Relaxed surfaces of GeCo7Sc4 (P-3m1)

Miller indices refer to the conventional cell with roughly a = 5.0 Å, c = 7.8 Å. A slab's termination, or an adsorbate's site, needn't be the most stable one. Unless it was free, the lattice is the bulk crystal's, which may come from another functional.

A (0001) slab (28 Co, 4 Ge and 16 Sc atoms, net moment 34.3 μB), relaxed in r2SCAN:
48
Lattice="4.8928 0 0 0 8.4745 0 0 0 31.2275" pbc="T T F"
Ge 0 0.027 7.556
Sc 2.446 7.107 8.005
Sc 0 2.779 8.107
Co 1.264 0.75 9.542
Co 3.629 0.75 9.542
Co 1.231 4.949 9.512
Co 3.662 4.949 9.512
Co 0 6.996 9.481
Co 2.446 2.875 9.568
Sc 0 2.901 11.047
Sc 2.446 7.114 10.986
Co 0 0.072 11.497
Co 2.446 4.283 11.604
Sc 2.446 1.459 12.063
Sc 0 5.727 12.059
Co 0 1.452 13.537
Co 2.446 5.707 13.549
Co 1.237 7.769 13.526
Co 3.656 7.769 13.526
Co 1.192 3.529 13.556
Co 3.701 3.529 13.556
Sc 2.446 1.408 15.046
Sc 0 5.639 15.055
Ge 2.446 4.242 15.609
Ge 0 8.47 15.618
Sc 0 2.829 16.182
Sc 2.446 7.073 16.172
Co 1.255 0.709 17.672
Co 3.638 0.709 17.672
Co 2.446 2.785 17.69
Co 1.209 4.943 17.701
Co 3.683 4.943 17.701
Co 0 7.005 17.679
Sc 0 2.779 19.165
Sc 2.446 6.985 19.168
Co 0 8.429 19.624
Co 2.446 4.166 19.731
Sc 2.446 1.336 20.18
Sc 0 5.598 20.242
Co 0 1.362 21.66
Co 1.182 3.487 21.686
Co 3.71 3.487 21.686
Co 2.446 5.716 21.747
Co 1.216 7.762 21.715
Co 3.677 7.762 21.715
Sc 2.446 1.459 23.12
Sc 0 5.605 23.222
Ge 2.446 4.21 23.671

A (0001) slab (14 Co, 2 Ge and 8 Sc atoms, net moment 17.2 μB), relaxed in r2SCAN with the first 10 atoms held:
24
Lattice="4.8928 0 0 -2.4464 4.2373 0 0 0 30.6526" pbc="T T F"
Sc 2.446 1.412 12.035
Co 0 1.444 13.543
Co -1.196 3.515 13.543
Co 1.196 3.515 13.543
Sc 2.446 1.412 15.039
Ge 0 0 15.614
Sc 0 2.825 16.189
Co 1.251 0.722 17.685
Co 3.642 0.722 17.685
Co 2.446 2.793 17.685
Ge 0 0 7.595
Sc 0 2.825 7.944
Co 1.258 0.726 9.552
Co 3.635 0.726 9.552
Co 2.446 2.785 9.552
Sc 0 2.825 10.996
Co 0 0 11.53
Sc 0 2.825 19.165
Co 0 0 19.648
Sc 2.446 1.412 20.204
Co 0 1.411 21.723
Co -1.224 3.532 21.723
Co 1.224 3.532 21.723
Sc 2.446 1.412 23.102

A (01-12) slab (28 Co, 4 Ge and 16 Sc atoms, net moment 33.8 μB), relaxed in r2SCAN:
48
Lattice="4.8928 0 0 0 11.7671 0 0 0 26.4031" pbc="T T F"
Sc 0 5.137 7.548
Sc 2.446 10.199 8.091
Co 1.223 7.634 8.179
Co 3.67 7.634 8.179
Ge 0 0.018 8.556
Co 0 2.467 8.595
Co 2.446 5.757 8.78
Sc 2.446 1.441 9.239
Co 0 9.335 9.217
Co 1.218 3.972 9.774
Co 3.675 3.972 9.774
Sc 0 6.501 10.204
Sc 2.446 8.291 10.423
Co 1.25 10.841 10.692
Co 3.643 10.841 10.692
Sc 0 1.588 11.103
Co 2.446 5.526 11.327
Ge 2.446 3.014 11.716
Co 0 8.978 11.746
Co 2.446 0.542 12.169
Sc 0 4.446 12.332
Co 1.246 7.052 12.71
Co 3.647 7.052 12.71
Sc 2.446 9.603 13.088
Sc 0 11.319 13.315
Co 1.2 2.103 13.693
Co 3.692 2.103 13.693
Sc 2.446 4.709 14.071
Co 0 8.613 14.234
Co 2.446 0.177 14.657
Ge 0 6.141 14.687
Co 0 3.629 15.076
Sc 2.446 7.566 15.3
Co 1.197 10.081 15.712
Co 3.696 10.081 15.712
Sc 0 0.864 15.98
Sc 2.446 2.654 16.199
Co 1.229 5.183 16.629
Co 3.664 5.183 16.629
Sc 0 7.713 17.164
Co 2.446 11.587 17.186
Co 0 3.398 17.623
Co 2.446 6.688 17.808
Ge 2.446 9.137 17.847
Co 1.223 1.521 18.224
Co 3.67 1.521 18.224
Sc 0 10.722 18.312
Sc 2.446 4.018 18.855

A (01-13) slab (35 Co, 5 Ge and 20 Sc atoms, net moment 42.7 μB), relaxed in r2SCAN with the first 23 atoms held:
60
Lattice="4.8928 0 0 -2.4464 15.1075 0 0 0 26.9076" pbc="T T F"
Co 0 2.334 11.346
Sc 0 13.608 12.029
Co -1.251 11.03 12.152
Co 1.251 11.03 12.152
Ge 0 0 12.309
Sc 2.446 8.42 12.268
Sc 0 6.688 12.35
Co 1.196 4.077 12.466
Co 3.697 4.077 12.466
Sc 2.446 1.499 12.588
Co 2.446 12.773 13.271
Co 0 9.336 13.454
Co 2.446 5.9 13.636
Sc 0 2.066 14.319
Co -1.196 14.596 14.442
Co 1.196 14.596 14.442
Ge 2.446 3.565 14.599
Sc 2.446 10.253 14.64
Sc 0 11.985 14.557
Co 1.251 7.642 14.755
Co 3.642 7.642 14.755
Sc 0 5.064 14.878
Co 2.446 1.231 15.561
Sc 0 6.625 7.603
Sc 2.446 1.241 7.756
Ge 2.446 7.85 7.788
Co 1.202 3.845 7.906
Co 3.691 3.845 7.906
Co 2.446 5.633 8.718
Co 0 2.076 8.818
Co 0 13.93 9.352
Sc 2.446 9.948 9.596
Co 1.212 7.48 9.928
Co 3.681 7.48 9.928
Ge 0 11.556 9.895
Sc 0 4.852 10.016
Sc 2.446 3.069 10.088
Co 1.228 0.535 10.182
Co 3.665 0.535 10.182
Sc 2.446 13.086 10.242
Co 0 9.236 10.956
Co 2.446 5.765 11.162
Co 2.446 12.926 15.679
Co 0 9.429 15.967
Co 1.223 3.016 16.743
Co 3.67 3.016 16.743
Sc 2.446 5.594 16.667
Sc 0 0.473 16.818
Sc 0 13.797 16.882
Ge 0 7.12 17.028
Co -1.223 11.186 16.996
Co 1.223 11.186 16.996
Sc 2.446 8.759 17.266
Co 0 4.742 17.556
Co 2.446 1.42 18.094
Co 2.446 12.88 18.128
Co -1.218 14.723 18.988
Co 1.218 14.723 18.988
Sc 0 2.298 19.134
Sc 0 11.997 19.194
